Relaxed structures from a DFT study of Cl on O's site in a stack of monoclinic HfO2(001) between TaC(001) electrodes

They can include metastable forms and reference structures, such as a clean host or a free molecule. Learned potentials proposed many of the starting structures, and made any amorphous part.

A periodic cell (C65ClHf60O119Ta65), relaxed in r2SCAN:
310
Lattice="11.465 0 0 0.1213 11.555 0 0.0955 0.932 28.1631" pbc="T T T"
Ta 11.393 0.476 0.022
C 10.907 2.719 0.015
Ta 3.409 5.724 0.034
Ta 5.203 8.574 0.025
Ta 9.796 9.388 0.008
C 9.19 0.065 0.053
Ta 4.277 1.34 0.062
Ta 8.815 2.338 0.077
Ta 1.637 3.153 0.071
Ta 6.119 3.946 0.073
Ta 7.98 6.661 0.051
Ta 0.894 7.584 0.053
C 4.893 10.709 0.078
Ta 7.142 11.218 0.081
Ta 10.541 4.989 0.185
Ta 5.66 6.246 2.134
C 11.386 0.488 2.214
Ta 2.118 0.925 2.193
C 4.333 1.364 2.216
Ta 6.561 1.826 2.183
C 8.755 2.269 2.241
Ta 10.943 2.656 2.245
C 1.694 3.145 2.22
Ta 3.921 3.588 2.225
C 6.109 4.038 2.233
C 10.54 4.943 2.225
Ta 1.344 5.374 2.241
C 3.497 5.812 2.203
C 7.905 6.718 2.199
Ta 10.131 7.221 2.239
C 0.877 7.598 2.217
Ta 3.083 8.038 2.205
C 5.298 8.488 2.196
Ta 7.523 8.928 2.153
C 9.716 9.385 2.207
Ta 0.452 9.845 2.221
C 2.669 10.259 2.199
Ta 4.869 10.7 2.249
C 7.094 11.152 2.229
Ta 9.325 11.57 2.24
Ta 8.273 4.513 2.253
Ta 11.409 0.496 4.44
C 2.132 0.926 4.422
Ta 4.353 1.363 4.429
C 6.546 1.821 4.439
Ta 8.741 2.272 4.448
Ta 1.69 3.151 4.432
C 3.912 3.589 4.431
Ta 6.129 4.048 4.427
C 8.337 4.496 4.429
Ta 10.546 4.935 4.427
C 1.285 5.372 4.444
Ta 3.509 5.828 4.419
C 5.705 6.264 4.43
Ta 7.897 6.72 4.409
C 10.123 7.156 4.448
C 3.087 8.032 4.414
Ta 5.314 8.484 4.439
C 7.51 8.931 4.441
C 0.466 9.823 4.429
Ta 2.675 10.249 4.448
C 4.877 10.703 4.436
Ta 7.08 11.145 4.443
C 9.301 11.606 4.447
C 10.966 2.709 4.463
Ta 0.871 7.589 4.457
Ta 9.704 9.372 4.45
Ta 2.152 0.96 6.647
C 4.337 1.367 6.63
C 8.761 2.272 6.646
Ta 3.905 3.627 6.636
C 6.116 4.044 6.642
Ta 8.322 4.507 6.604
C 10.55 4.934 6.646
Ta 3.098 7.99 6.618
Ta 0.42 9.833 6.628
Ta 4.928 10.677 6.625
C 7.103 11.158 6.644
C 11.404 0.484 6.668
Ta 6.534 1.822 6.704
Ta 10.982 2.692 6.711
C 1.719 3.152 6.659
Ta 1.322 5.352 6.655
C 3.505 5.817 6.667
Ta 5.697 6.271 6.716
C 7.915 6.71 6.669
Ta 10.102 7.186 6.661
C 0.868 7.595 6.658
C 5.311 8.48 6.658
Ta 7.538 8.938 6.74
C 9.716 9.39 6.665
C 2.677 10.246 6.654
Ta 9.306 11.586 6.652
Ta 2.673 10.157 8.716
Ta 11.478 0.493 8.817
Ta 4.275 1.285 8.781
Ta 8.805 2.29 8.759
Ta 1.742 3.184 8.815
C 3.894 3.584 8.843
Ta 6.049 3.966 8.801
C 8.339 4.487 8.769
Ta 10.593 4.937 8.774
Ta 0.824 7.587 8.803
C 3.092 8.009 8.831
Ta 5.304 8.556 8.814
Ta 9.772 9.493 8.835
Ta 7.088 11.275 8.801
C 2.174 0.933 8.89
Ta 3.414 5.858 8.87
Ta 8.021 6.554 8.873
C 10.088 7.127 8.934
C 0.495 9.814 8.876
C 4.867 10.682 8.906
C 9.34 11.661 8.882
C 6.533 1.851 8.952
C 1.287 5.379 8.961
C 5.735 6.227 8.963
C 7.556 9.005 8.992
C 10.981 2.718 9.084
O 4.343 1.441 10.924
O 3.739 5.692 11.023
O 7.872 6.323 10.968
O 0.113 7.545 10.973
O 5.728 8.367 10.957
O 9.66 9.914 11.043
O 0.917 11.789 10.975
O 5.936 3.962 11.119
Hf 5.809 6.007 11.13
O 7.07 11.398 11.063
Hf 6.259 1.812 11.157
Cl 8.53 2.889 11.2
O 1.6 3.032 11.194
Hf 7.617 9.472 11.182
O 2.903 8.762 11.275
Hf 10.995 3.247 11.4
Hf 2.549 1.008 11.709
Hf 9.798 6.656 11.7
Hf 10.931 11.051 12.072
Hf 2.776 4.432 12.275
Hf 1.46 7.978 12.284
Hf 4.494 9.075 12.39
O 10.426 1.451 12.517
O 8.464 8.194 12.536
O 10.572 4.945 12.567
O 3.597 10.921 12.602
O 1.777 6.076 12.783
O 3.277 2.483 13.159
O 5.386 7.213 13.204
O 0.743 9.709 13.161
O 6.399 9.781 13.305
O 1.494 0.645 13.534
O 5.924 1.479 13.497
O 11.003 7.396 13.518
O 4.218 4.811 13.687
O 8.514 2.833 13.756
O 1.203 3.89 13.804
O 8.136 6.055 13.866
O 3.193 8.505 13.9
O 10.067 10.837 13.926
Hf 7.285 7.838 14.166
Hf 9.478 1.286 14.437
Hf 4.942 3.026 14.423
Hf 0.307 5.673 14.369
Hf 2.456 10.534 14.391
Hf 6.246 11.317 14.717
Hf 1.685 2.246 14.804
Hf 4.061 6.655 14.833
Hf 10.784 9.083 14.809
Hf 8.446 4.408 14.895
O 11.167 1.911 15.235
O 8.827 8.657 15.226
O 4.283 11.069 15.169
O 6.47 4.036 15.284
O 2.002 6.344 15.287
O 8.113 11.747 15.569
O 10.426 4.748 15.682
O 3.561 2.492 15.79
O 5.947 7.047 15.78
O 1.242 9.424 15.751
O 11.194 7.239 16.118
O 6.553 9.635 16.059
O 2.068 11.871 16.077
O 8.913 2.566 16.221
O 4.271 5.075 16.291
O 5.756 1.106 16.392
O 3.624 7.892 16.534
O 1.307 3.305 16.624
O 10.447 10.162 16.602
O 8.169 5.476 16.727
Hf 3.813 0.581 17.025
Hf 1.625 7.515 17.005
Hf 8.439 9.799 16.974
Hf 10.764 2.916 17.075
Hf 6.157 5.213 17.113
Hf 7.503 1.598 17.364
Hf 9.9 6.246 17.444
Hf 5.346 8.523 17.393
Hf 0.753 10.818 17.424
Hf 3.012 3.968 17.493
O 11.192 1.072 17.792
O 8.926 8.009 17.821
O 4.439 10.352 17.809
O 6.656 3.402 17.901
O 2.115 5.782 17.924
O 8.534 11.485 18.285
O 3.859 2.219 18.375
O 10.809 4.569 18.391
O 6.231 6.849 18.448
O 1.682 9.148 18.391
O 2.452 11.7 18.634
O 9.277 2.485 18.727
O 7.019 9.407 18.665
O 11.574 7.113 18.751
O 4.736 4.753 18.858
O 6.434 1.24 19.18
O 4.266 8.201 19.221
O 1.939 3.634 19.286
O 11.223 10.531 19.27
O 8.874 5.932 19.355
Hf 10.109 0.761 19.612
Hf 3.34 10.011 19.624
Hf 5.621 3.062 19.716
Hf 1.046 5.448 19.695
Hf 7.913 7.729 19.681
Hf 2.37 1.773 19.996
Hf 7.081 11.025 20.031
Hf 9.336 4.102 20.058
Hf 4.793 6.461 20.129
Hf 0.165 8.732 20.11
O 0.363 1.491 20.398
O 9.626 8.528 20.398
O 5.081 10.704 20.44
O 2.804 6.062 20.548
O 7.36 3.658 20.589
O 4.246 2.08 20.948
O 8.951 11.282 20.918
O 11.213 4.381 21.005
O 6.681 6.67 21.099
O 2.071 9.018 21.059
O 2.778 11.482 21.203
O 9.574 2.193 21.284
O 7.332 9.181 21.288
O 0.551 6.829 21.391
O 5.157 4.476 21.562
O 4.395 7.61 21.841
O 1.997 2.789 21.855
O 6.715 12.193 21.88
O 9.016 4.937 22.008
O 11.245 9.725 21.998
Hf 4.699 11.806 22.198
Hf 11.452 2.477 22.269
Hf 2.449 7.182 22.323
Hf 9.195 9.494 22.278
Hf 7.064 4.748 22.404
Hf 3.657 3.474 22.631
Hf 8.291 1.429 22.654
Hf 10.791 5.715 22.725
Hf 1.545 10.529 22.677
O 9.632 7.464 22.799
Hf 6.138 8.153 22.77
O 0.586 12.28 23.097
O 3.125 5.429 23.152
O 5.29 10.089 23.184
O 4.531 1.866 23.523
O 7.235 3.04 23.539
O 9.149 11.29 23.486
O 0.221 4.04 23.583
O 6.928 6.349 23.733
O 2.423 8.835 23.731
O 3.227 11.42 23.703
O 9.937 2.151 23.876
O 7.837 9.003 23.889
O 1.033 6.663 24.059
O 4.962 7.924 24.426
O 2.785 3.337 24.543
O 9.827 5.397 24.634
Hf 8.804 7.125 24.647
O 0.602 10.347 24.611
Hf 4.062 9.773 24.806
Hf 10.707 11.814 24.82
Hf 2.269 5.248 25.038
Hf 3.256 1.46 25.184
Hf 0.692 8.442 25.158
O 10.303 8.183 25.272
Hf 10.635 3.552 25.424
Hf 6.788 2.721 25.887
Hf 5.692 6.688 25.877
Hf 7.63 10.157 25.862
O 7.263 12.168 25.912
O 11.398 1.658 25.99
O 6.21 4.763 25.989
O 3.617 6.348 25.998
O 4.784 2.141 26.118
O 8.771 3.162 26.124
O 0.937 4.349 26.138
O 7.569 7.752 26.108
O 5.597 9.803 26.072
O 9.637 10.635 26.062
O 3.13 11.179 26.086
C 2.233 1.87 27.998
C 6.665 2.735 28.116
C 8.438 5.439 28.146
C 5.749 7.139 28.062
C 10.214 8.091 28.14
C 3.191 8.965 28.062
C 7.615 9.91 28.07
C 0.57 10.763 28.086
Ta 2.739 11.2 28.146
C 3.966 4.488 28.156
C 1.347 6.304 28.152

A periodic cell (C65ClHf60O119Ta65), relaxed in r2SCAN:
310
Lattice="11.465 0 0 0.1213 11.555 0 0.0955 0.932 28.1631" pbc="T T T"
Ta 11.386 0.492 0.023
C 10.894 2.731 0.007
Ta 3.39 5.744 0.028
Ta 7.967 6.677 0.042
Ta 5.188 8.587 0.022
Ta 9.781 9.405 0.007
C 9.174 0.079 0.056
Ta 4.262 1.352 0.061
Ta 8.799 2.351 0.073
Ta 1.628 3.166 0.069
Ta 6.1 3.959 0.073
Ta 0.873 7.603 0.051
C 4.88 10.723 0.075
Ta 7.123 11.228 0.078
Ta 10.525 5.002 0.181
Ta 5.645 6.261 2.125
C 11.368 0.508 2.22
Ta 2.1 0.936 2.179
C 4.316 1.381 2.218
Ta 6.547 1.847 2.179
C 8.738 2.288 2.238
Ta 10.921 2.677 2.234
C 1.677 3.161 2.216
Ta 3.905 3.599 2.223
C 6.091 4.056 2.229
Ta 8.255 4.535 2.25
C 10.521 4.962 2.221
Ta 1.323 5.396 2.244
C 3.478 5.831 2.193
C 7.886 6.736 2.195
Ta 10.116 7.234 2.226
C 0.859 7.619 2.211
Ta 3.057 8.066 2.209
C 5.281 8.506 2.192
Ta 7.512 8.941 2.155
C 9.7 9.404 2.208
Ta 0.433 9.865 2.223
C 2.651 10.277 2.206
Ta 4.851 10.722 2.25
C 7.077 11.169 2.224
Ta 9.309 11.589 2.242
C 2.11 0.947 4.447
Ta 4.32 1.386 4.429
C 6.525 1.84 4.437
Ta 8.727 2.29 4.447
Ta 1.668 3.151 4.424
C 3.892 3.612 4.423
Ta 6.111 4.071 4.423
C 8.317 4.516 4.422
Ta 10.53 4.968 4.421
C 1.269 5.396 4.435
Ta 3.493 5.843 4.413
C 5.686 6.287 4.418
Ta 7.883 6.745 4.422
C 3.066 8.056 4.408
Ta 5.286 8.498 4.438
C 7.491 8.953 4.433
C 0.446 9.848 4.436
Ta 2.643 10.289 4.448
C 4.855 10.726 4.436
Ta 7.066 11.169 4.437
C 9.282 11.626 4.445
Ta 11.385 0.513 4.454
C 10.947 2.731 4.458
C 10.108 7.186 4.451
Ta 0.855 7.628 4.456
Ta 9.699 9.394 4.454
C 4.312 1.394 6.632
C 8.736 2.3 6.637
C 1.7 3.183 6.639
Ta 3.868 3.64 6.622
C 6.098 4.063 6.634
Ta 8.33 4.522 6.599
C 10.531 4.968 6.637
Ta 1.275 5.373 6.638
C 7.899 6.735 6.632
Ta 3.097 8.018 6.599
Ta 0.404 9.866 6.648
Ta 4.902 10.715 6.622
C 7.075 11.182 6.636
C 11.372 0.514 6.682
Ta 2.133 0.985 6.72
Ta 6.489 1.838 6.705
Ta 10.978 2.749 6.727
C 3.485 5.838 6.654
Ta 5.711 6.294 6.703
Ta 10.063 7.183 6.698
C 0.849 7.623 6.651
C 5.289 8.508 6.653
Ta 7.504 8.973 6.727
C 9.693 9.41 6.657
C 2.649 10.282 6.674
Ta 9.263 11.621 6.652
Ta 2.637 10.214 8.747
Ta 11.392 0.485 8.83
Ta 4.277 1.326 8.793
Ta 8.729 2.338 8.753
Ta 1.77 3.211 8.803
C 3.886 3.616 8.83
Ta 6.05 3.995 8.795
C 8.317 4.509 8.786
Ta 10.549 5.026 8.802
Ta 3.454 5.871 8.848
Ta 7.881 6.579 8.805
Ta 0.891 7.637 8.8
C 3.064 8.039 8.815
Ta 5.246 8.582 8.803
Ta 9.766 9.485 8.821
Ta 7.08 11.284 8.798
C 6.501 1.864 8.946
C 1.289 5.409 8.891
C 0.468 9.866 8.93
C 4.839 10.702 8.889
C 9.31 11.665 8.905
C 10.958 2.771 8.958
C 5.689 6.256 8.964
C 10.035 7.184 8.982
C 7.519 9.032 8.974
C 2.129 0.932 9.078
O 7.863 6.429 10.915
O 0.352 7.611 10.865
O 4.307 1.496 10.958
Hf 11.038 3.055 11.045
O 3.729 5.69 11.023
O 5.73 8.405 10.957
O 9.72 9.568 11.027
O 6.946 11.373 10.997
Hf 6.247 1.814 11.141
O 1.662 3.098 11.095
O 6.002 3.988 11.106
O 10.537 5.046 11.124
Hf 5.822 6.031 11.129
O 0.1 0.865 11.181
Hf 7.559 9.482 11.185
Cl 8.605 2.703 11.255
Hf 9.843 6.989 11.301
O 3.006 8.698 11.262
Hf 2.463 1.054 11.58
Hf 10.724 10.929 12.145
Hf 2.76 4.439 12.259
Hf 1.578 7.944 12.298
Hf 4.519 9.128 12.418
O 3.5 10.938 12.524
O 8.41 8.206 12.557
O 9.167 11.95 12.661
O 1.792 6.047 12.865
O 3.226 2.517 13.138
O 0.787 9.632 13.091
O 5.43 7.227 13.212
O 6.394 9.832 13.277
O 1.437 0.687 13.438
O 5.959 1.516 13.529
O 11.05 7.286 13.485
O 9.266 3.014 13.705
O 1.025 3.882 13.731
O 4.235 4.828 13.654
O 3.224 8.5 13.899
O 8.148 6.035 13.97
Hf 7.333 7.816 14.19
Hf 2.394 10.57 14.325
O 10.598 10.885 14.269
Hf 4.908 3.054 14.424
Hf 9.426 1.162 14.493
Hf 0.421 5.712 14.496
Hf 6.245 11.31 14.704
Hf 1.63 2.254 14.755
Hf 4.13 6.646 14.827
Hf 8.506 4.358 14.906
Hf 10.888 8.989 14.872
O 4.27 11.06 15.099
O 11.172 1.839 15.246
O 6.531 3.939 15.231
O 8.895 8.68 15.205
O 2.086 6.308 15.349
O 8.124 11.667 15.614
O 10.455 4.757 15.734
O 3.533 2.448 15.766
O 5.974 6.981 15.797
O 1.323 9.376 15.77
O 6.573 9.562 16.019
O 2.048 11.858 16.026
O 11.277 7.183 16.141
O 8.859 2.52 16.194
O 4.32 4.974 16.236
O 5.76 1.031 16.422
O 3.675 7.845 16.548
O 1.296 3.326 16.585
O 10.499 9.979 16.745
O 8.2 5.387 16.773
Hf 10.757 2.876 17.039
Hf 8.467 9.749 16.98
Hf 3.922 12.102 16.984
Hf 6.185 5.173 17.106
Hf 1.693 7.508 17.063
Hf 7.493 1.553 17.393
Hf 5.384 8.497 17.398
Hf 0.771 10.791 17.423
Hf 3.024 3.927 17.474
Hf 9.927 6.189 17.462
O 11.184 1.033 17.777
O 8.899 7.93 17.796
O 4.442 10.318 17.783
O 6.64 3.353 17.891
O 2.162 5.755 17.941
O 8.55 11.441 18.3
O 3.866 2.184 18.352
O 10.832 4.516 18.405
O 1.708 9.125 18.414
O 6.249 6.804 18.451
O 2.465 11.677 18.609
O 9.274 2.453 18.706
O 7.035 9.375 18.659
O 4.741 4.728 18.841
O 0.139 7.083 18.761
O 6.457 1.217 19.209
O 4.286 8.178 19.225
O 1.954 3.602 19.269
O 11.287 10.534 19.315
O 8.917 5.906 19.377
Hf 10.123 0.733 19.61
Hf 3.36 9.991 19.617
Hf 5.626 3.043 19.714
Hf 1.065 5.414 19.699
Hf 7.931 7.69 19.68
Hf 2.379 1.747 19.983
Hf 7.102 10.992 20.038
Hf 9.356 4.062 20.055
Hf 4.805 6.43 20.127
Hf 0.181 8.711 20.119
O 0.371 1.495 20.382
O 9.637 8.524 20.376
O 5.096 10.686 20.432
O 7.367 3.649 20.574
O 2.817 6.031 20.558
O 4.252 2.061 20.939
O 8.969 11.258 20.925
O 11.228 4.359 21.011
O 6.695 6.643 21.095
O 2.091 8.998 21.066
O 2.786 11.463 21.19
O 9.581 2.17 21.277
O 7.342 9.156 21.282
O 0.564 6.808 21.396
O 5.163 4.457 21.548
O 2.006 2.772 21.846
O 4.408 7.584 21.839
O 6.727 12.166 21.888
O 9.028 4.9 22.011
O 11.256 9.683 22.015
Hf 4.708 11.792 22.191
Hf 11.461 2.467 22.264
Hf 2.46 7.165 22.325
Hf 9.204 9.478 22.277
Hf 7.074 4.737 22.395
Hf 3.662 3.461 22.624
Hf 8.298 1.415 22.657
Hf 10.794 5.7 22.725
Hf 1.554 10.512 22.673
O 9.618 7.439 22.782
Hf 6.145 8.139 22.766
O 0.584 12.26 23.08
O 3.142 5.415 23.157
O 5.291 10.076 23.176
O 4.538 1.854 23.517
O 7.236 3.029 23.534
O 9.156 11.275 23.489
O 0.223 4.025 23.584
O 6.935 6.339 23.727
O 2.43 8.823 23.734
O 3.232 11.411 23.694
O 9.94 2.139 23.874
O 7.839 8.998 23.883
O 1.043 6.65 24.061
O 4.968 7.922 24.423
O 2.777 3.321 24.533
O 9.836 5.398 24.637
Hf 8.804 7.121 24.644
O 0.617 10.342 24.613
Hf 4.063 9.769 24.801
Hf 10.715 11.804 24.816
Hf 2.276 5.236 25.036
Hf 3.26 1.453 25.178
O 10.306 8.195 25.239
Hf 0.699 8.435 25.156
Hf 10.635 3.546 25.426
Hf 6.782 2.729 25.881
Hf 5.687 6.693 25.879
Hf 7.627 10.165 25.855
O 7.254 12.175 25.907
O 11.393 1.655 25.989
O 6.2 4.767 25.985
O 3.607 6.362 25.994
O 4.777 2.152 26.115
O 8.764 3.17 26.118
O 0.936 4.35 26.136
O 7.566 7.758 26.101
O 5.594 9.809 26.07
O 9.632 10.644 26.063
O 3.125 11.178 26.083
C 2.218 1.885 27.994
C 6.652 2.747 28.113
C 8.427 5.453 28.14
C 1.332 6.32 28.147
C 5.736 7.156 28.058
C 10.2 8.107 28.128
C 3.177 8.979 28.062
C 7.602 9.925 28.067
C 0.554 10.778 28.09
Ta 2.727 11.218 28.149
C 3.95 4.505 28.151
